Relaxed crystal structures

Zr2Cu2As3 (P63/mmc), relaxed in r2SCAN:
{"group": "P6_3/mmc", "cell": {"a": 3.914, "c": 19.236}, "sites": [["Zr", "4e", 0, 0, 0.1648], ["Cu", "4f", "2/3", "1/3", 0.0458], ["As", "4f", "1/3", "2/3", 0.0832], ["As", "2d", "2/3", "1/3", 0.25]]}

Zr2Cu2As3 (R-3m), relaxed in r2SCAN:
{"group": "R-3m", "cell": {"a": 3.909, "c": 28.656}, "sites": [["Zr", "6c", 0, 0, 0.3876], ["Cu", "6c", 0, 0, 0.1368], ["As", "6c", 0, 0, 0.2231], ["As", "3a", 0, 0, 0]]}

ScZrCu2As3 (R3m), relaxed in r2SCAN:
{"group": "R3m", "cell": {"a": 3.927, "c": 28.433}, "sites": [["Zr", "3a", 0, 0, 0.3867], ["Sc", "3a", 0, 0, 0.6073], ["Cu", "3a", 0, 0, 0.1343], ["Cu", "3a", 0, 0, 0.8619], ["As", "3a", 0, 0, 0.2211], ["As", "3a", 0, 0, 0.7748], ["As", "3a", 0, 0, -0.0025]]}

YZrCu2As3 (R3m), relaxed in r2SCAN:
{"group": "R3m", "cell": {"a": 3.996, "c": 29.049}, "sites": [["Zr", "3a", 0, 0, 0.3866], ["Y", "3a", 0, 0, 0.6048], ["Cu", "3a", 0, 0, 0.1289], ["Cu", "3a", 0, 0, 0.8588], ["As", "3a", 0, 0, 0.2139], ["As", "3a", 0, 0, 0.7727], ["As", "3a", 0, 0, -0.0006]]}

ScHfCu2As3 (R3m), relaxed in r2SCAN:
{"group": "R3m", "cell": {"a": 3.911, "c": 28.442}, "sites": [["Hf", "3a", 0, 0, 0.386], ["Sc", "3a", 0, 0, 0.6065], ["Cu", "3a", 0, 0, 0.1345], ["Cu", "3a", 0, 0, 0.8603], ["As", "3a", 0, 0, 0.2208], ["As", "3a", 0, 0, 0.773], ["As", "3a", 0, 0, -0.0021]]}

ScTiCu2As3 (R3m), relaxed in r2SCAN:
{"group": "R3m", "cell": {"a": 3.857, "c": 28.038}, "sites": [["Ti", "3a", 0, 0, 0.3842], ["Sc", "3a", 0, 0, 0.6072], ["Cu", "3a", 0, 0, 0.1321], ["Cu", "3a", 0, 0, 0.8563], ["As", "3a", 0, 0, 0.2194], ["As", "3a", 0, 0, 0.768], ["As", "3a", 0, 0, -0.0011]]}

ScZrCu2As3 (P21/m), relaxed in r2SCAN:
{"group": "P2_1/m", "cell": {"a": 6.814, "b": 3.922, "c": 9.749, "beta": 103.63}, "sites": [["Zr", "2e", 0.1422, 0.25, 0.17], ["Sc", "2e", 0.3618, 0.25, 0.8328], ["Cu", "2e", 0.8876, 0.25, 0.4087], ["Cu", "2e", 0.6146, 0.25, 0.5912], ["As", "2e", 0.5279, 0.25, 0.3295], ["As", "2e", 0.9736, 0.25, 0.6694], ["As", "2e", 0.7508, 0.25, 0]]}

ScZrCu2As3 (P63mc), relaxed in r2SCAN:
{"group": "P6_3mc", "cell": {"a": 3.923, "c": 19.195}, "sites": [["Zr", "2a", 0, 0, 0.163], ["Sc", "2a", 0, 0, 0.3393], ["Cu", "2b", "2/3", "1/3", 0.0444], ["Cu", "2b", "2/3", "1/3", 0.4546], ["As", "2b", "1/3", "2/3", 0.0835], ["As", "2b", "1/3", "2/3", 0.4155], ["As", "2b", "2/3", "1/3", 0.2494]]}
